Relaxed surfaces of Ba4In6O13 (Iba2)

Miller indices refer to the conventional cell with roughly a = 12.0 Å, b = 21.4 Å, c = 5.9 Å. A slab's termination, or an adsorbate's site, needn't be the most stable one. Unless it was free, the lattice is the bulk crystal's, which may come from another functional.

A (010) slab (16 Ba, 24 In and 52 O atoms), relaxed in r2SCAN+rVV10 with the first 60 atoms held:
92
Lattice="5.7981 0 0 0 11.831 0 0 0 36.6305" pbc="T T F"
O 3.656 4.998 12.124
O 0.757 6.833 12.124
In 2.56 1.522 12.308
O 0.627 2.601 12.342
O 3.526 9.23 12.342
In 5.46 10.309 12.308
O 1.243 0 13.081
O 4.142 0 13.081
O 3.526 2.601 13.82
O 0.627 9.23 13.82
In 5.46 1.522 13.854
In 2.56 10.309 13.854
O 0.757 4.998 14.038
O 3.656 6.833 14.038
In 2.893 4.662 14.082
In 5.792 7.169 14.082
O 0.038 1.562 15.85
O 2.937 10.269 15.85
O 3.011 4.528 16.128
O 0.112 7.303 16.128
Ba 2.873 1.554 16.341
Ba 5.772 10.277 16.341
Ba 0.01 4.457 16.515
Ba 2.909 7.374 16.515
O 4.316 0.039 18.111
O 1.417 11.792 18.111
In 0.005 1.468 18.249
In 2.904 10.363 18.249
O 1.461 2.951 18.262
O 4.36 8.88 18.262
O 4.36 2.964 18.368
In 2.904 4.448 18.381
In 0.005 7.383 18.381
O 1.461 8.867 18.368
O 1.417 5.876 18.519
O 4.316 5.955 18.519
Ba 2.909 1.459 20.116
Ba 0.01 10.372 20.116
Ba 5.772 4.362 20.29
Ba 2.873 7.469 20.29
O 0.112 1.387 20.503
O 3.011 10.444 20.503
O 2.937 4.353 20.78
O 0.038 7.478 20.78
In 5.792 1.253 22.549
In 2.893 10.578 22.549
O 3.656 0.917 22.592
O 0.757 10.914 22.592
O 0.627 3.314 22.81
In 2.56 4.394 22.776
In 5.46 7.437 22.776
O 3.526 8.517 22.81
O 1.243 5.916 23.549
O 4.142 5.916 23.549
O 3.526 3.314 24.288
In 5.46 4.394 24.322
In 2.56 7.437 24.322
O 0.627 8.517 24.288
O 0.757 0.917 24.506
O 3.656 10.914 24.506
O 3.954 2.909 7.983
O 1.055 8.922 7.983
O 1.066 0.568 8.06
In 2.961 1.211 8.1
In 0.062 10.62 8.1
O 3.965 11.263 8.06
Ba 2.956 4.549 9.557
Ba 0.057 7.282 9.557
Ba 5.664 1.983 9.783
Ba 2.765 9.848 9.783
O 0.294 4.596 10.043
O 3.193 7.235 10.043
O 2.931 1.689 10.326
O 0.032 10.142 10.326
In 0.025 4.688 12.082
In 2.924 7.143 12.082
In 2.924 1.228 24.549
In 0.025 10.603 24.549
O 0.032 4.227 26.305
O 2.931 7.604 26.305
O 3.193 1.32 26.588
O 0.294 10.511 26.588
Ba 2.765 3.932 26.848
Ba 5.664 7.899 26.848
Ba 0.057 1.367 27.073
Ba 2.956 10.464 27.073
In 0.062 4.704 28.53
In 2.961 7.127 28.53
O 1.055 3.006 28.648
O 3.965 5.348 28.57
O 1.066 6.483 28.57
O 3.954 8.825 28.648
